Relaxed structures from a DFT study of these cases:
- the sublimation WSF4(s) → WSF4(g); chain structure, 8 formula units per primitive cell
- the sublimation 2 WSF4(s) → W2F8S2(g); chain structure, 8 formula units per primitive cell
- gaseous WSF4 in the saturated vapor over solid WSF4; chain structure, 8 formula units per primitive cell
- gaseous W2F8S2 in the saturated vapor over solid WSF4; chain structure, 8 formula units per primitive cell
- gaseous W2F8S2, the dimer of WSF4; 8 formula units per primitive cell

They can include metastable forms, forms that only their symmetry keeps from distorting, and reference structures, such as a clean host or a free molecule. Many lattices were held, and may come from another functional.

The crystal (WSF4), relaxed in rev-vdW-DF2 with the lattice free:
{"group": "Pca2_1", "cell": {"a": 16.997, "b": 5.348, "c": 9.617}, "sites": [["F", "4a", 0.0605, 0.0937, 0.002], ["F", "4a", 0.0962, 0.9874, 0.633], ["F", "4a", 0.1101, 0.6495, 0.0838], ["F", "4a", 0.1143, 0.5502, 0.5081], ["F", "4a", 0.1729, 0.8376, 0.8487], ["F", "4a", 0.1958, 0.4069, 0.7315], ["F", "4a", 0.2095, 0.2408, 0.007], ["F", "4a", 0.245, 0.8081, 0.5929], ["S", "4a", 0.0213, 0.5326, 0.7843], ["S", "4a", 0.1386, 0.0813, 0.2918], ["W", "4a", 0.125, 0.6643, 0.691], ["W", "4a", 0.1532, 0.9737, 0.0833]]}

A free molecule (4 F, 1 S and 1 W atoms), relaxed in rev-vdW-DF2:
6
pbc="F F F"
F 0.231 1.433 1.195
F 0.806 -1.056 1.331
F 0.771 -1.203 -1.222
F 0.196 1.286 -1.358
S -2.026 -0.465 0.055
W 0.023 0.005 -0.001

A free molecule (8 F, 2 S and 2 W atoms), relaxed in rev-vdW-DF2:
12
pbc="F F F"
F 1.036 2.578 0.179
F 2.412 2.516 -2.006
F 0.93 0.551 -2.783
F -0.012 -2.14 0.11
F -2.416 -1.38 -0.475
F -2.328 0.352 1.453
F 0.078 -0.418 2.021
S 2.732 -0.061 -0.25
S -2.113 -2.628 2.378
F -0.337 0.554 -0.565
W 1.356 1.264 -1.109
W -1.34 -1.189 1.048

A free molecule (8 F, 2 S and 2 W atoms), relaxed in rev-vdW-DF2:
12
pbc="F F F"
F -0.262 -1.658 1.65
F 1.731 -0.238 2.581
F 2.31 0.435 0.117
F -2.31 -0.435 -0.117
F -1.731 0.238 -2.581
F 0.262 1.658 -1.65
F -0.31 0.954 0.783
S 2.537 -2.6 0.707
S -2.537 2.6 -0.707
F 0.31 -0.954 -0.783
W 1.287 -0.92 0.905
W -1.287 0.92 -0.905
